Relaxed point defects in CoGe2 (Cmce)

Each is one defect in a periodic cell, named by the atoms that it adds and removes. Nearby atoms may have rearranged, and its site needn't be the most stable one. Unless it was free, the lattice is the bulk crystal's, which may come from another functional.

Al in place of one Co atom (AlCo23Ge48), relaxed in r2SCAN:
72
Lattice="10.7929 0 0 -5.3964 8.3997 5.6073 0 16.7995 22.429" pbc="T T T"
Al 1.277 0.002 0.001
Co 9.706 0.002 0.001
Ge 5.417 0.88 0.888
Ge 8.104 1.4 1.402
Ge 2.78 1.477 1.511
Co 1.245 2.793 2.802
Co 9.506 2.842 2.836
Ge 0.011 4.723 3.689
Ge 2.693 4.195 4.206
Ge 8.084 4.203 4.224
Ge 5.391 4.704 4.706
Co -1.244 5.608 5.6
Co 1.28 5.607 5.61
Ge 5.292 6.369 6.546
Ge 2.717 6.993 7.01
Ge 8.186 6.894 7.101
Ge 0.042 6.489 7.529
Ge 5.286 9.342 7.643
Co -1.239 8.401 8.431
Co 1.29 8.399 8.4
Ge 5.393 7.501 9.308
Ge 0.016 10.314 9.297
Ge -2.698 9.809 9.838
Ge 2.69 9.816 9.828
Ge 5.392 10.331 10.349
Co 4.136 8.402 11.216
Co 6.65 8.402 11.216
Co -1.264 11.188 11.216
Co 1.246 11.208 11.221
Ge 0.02 9.279 12.1
Ge 5.402 12.099 12.106
Ge 2.696 9.792 12.609
Ge 8.101 9.783 12.599
Ge -2.706 12.573 12.622
Ge 2.684 12.582 12.603
Ge -0.004 12.069 13.144
Co 4.111 11.239 13.987
Co 6.645 11.182 14.023
Co 1.248 14.021 14.015
Co -1.285 13.964 14.052
Ge 5.392 13.134 14.895
Ge 2.69 12.63 15.417
Ge 8.08 12.621 15.436
Ge -2.7 15.411 15.43
Ge 2.704 15.42 15.44
Ge 0.006 13.104 15.933
Ge 5.416 15.924 15.939
Co 4.132 14.016 16.822
Co 6.643 13.995 16.818
Ge -0.004 14.873 17.69
Ge 2.698 15.394 18.201
Ge 8.087 15.387 18.211
Ge 5.412 14.889 18.742
Ge -0.004 17.703 18.731
Co 4.157 16.802 19.608
Co 6.686 16.804 19.639
Ge -0.111 15.861 20.396
Ge 5.439 18.714 20.51
Ge 2.789 18.309 20.937
Ge -2.679 18.21 21.029
Ge -0.104 18.834 21.492
Co 4.153 19.595 22.438
Co 6.676 19.596 22.428
Ge -0.005 20.499 23.332
Ge -2.703 21.008 23.833
Ge 2.688 21 23.815
Ge 5.408 20.48 24.35
Co -4.151 22.41 25.237
Co 4.109 22.361 25.202
Ge -2.616 23.726 26.527
Ge 2.708 23.802 26.637
Ge 0.02 24.323 27.15

Al in place of one Ge atom (AlCo24Ge47), relaxed in r2SCAN:
72
Lattice="10.7929 0 0 -5.3964 8.3997 5.6073 0 16.7995 22.429" pbc="T T T"
Co 9.531 0.002 0
Ge 5.344 0.901 0.903
Al 2.701 1.394 1.403
Ge 8.098 1.387 1.403
Co 1.241 2.825 2.834
Co 9.533 2.801 2.806
Ge -0.01 4.729 3.699
Ge 2.697 4.212 4.212
Ge 8.094 4.215 4.206
Ge 5.395 4.71 4.718
Co -1.261 5.613 5.613
Co 1.259 5.603 5.618
Ge 5.4 6.482 6.488
Ge 2.702 6.993 7.01
Ge 8.098 7.044 7.01
Ge 0.003 6.482 7.533
Ge 5.455 9.301 7.511
Co -1.231 8.373 8.443
Co 1.269 8.401 8.413
Ge 5.403 7.53 9.283
Ge 0 10.312 9.295
Ge -2.696 9.809 9.764
Ge 2.703 9.811 9.813
Ge 5.395 10.32 10.337
Co 4.143 8.399 11.212
Co 6.665 8.412 11.209
Co -1.259 11.191 11.21
Co 1.263 11.202 11.213
Ge 0.009 9.287 12.105
Ge 5.393 12.09 12.107
Ge 2.702 9.788 12.618
Ge 8.098 9.792 12.617
Ge -2.695 12.585 12.618
Ge 2.702 12.605 12.617
Ge 0.01 12.089 13.128
Co 4.141 11.202 14.022
Co 6.663 11.191 14.025
Co -1.252 14.003 14.011
Co 1.269 14.012 14.014
Ge 5.405 13.11 14.91
Ge 2.706 12.614 15.422
Ge 8.103 12.612 15.416
Ge -2.689 15.407 15.421
Ge 2.705 15.41 15.426
Ge 0.018 13.128 15.929
Ge 5.416 15.909 15.953
Co 4.144 14.001 16.833
Co 6.665 13.988 16.829
Ge 0.007 14.892 17.702
Ge 2.702 15.395 18.225
Ge 8.098 15.374 18.225
Ge 5.397 14.892 18.748
Ge -0.002 17.686 18.737
Co 4.135 16.812 19.632
Co 6.657 16.8 19.631
Ge -0.012 15.909 20.497
Ge 5.404 18.719 20.506
Ge -2.696 18.211 21.03
Ge 2.703 18.209 21.078
Ge 0.007 18.712 21.548
Co 4.162 19.625 22.401
Co 6.663 19.601 22.43
Ge 0.008 20.483 23.321
Ge 2.702 20.934 23.832
Ge -2.695 20.987 23.832
Ge 5.395 20.483 24.343
Co -4.138 22.402 25.224
Co 4.135 22.388 25.228
Ge -2.698 23.81 26.63
Ge 2.696 23.807 26.636
Ge 0 24.33 27.167
Co -4.158 25.173 28.007
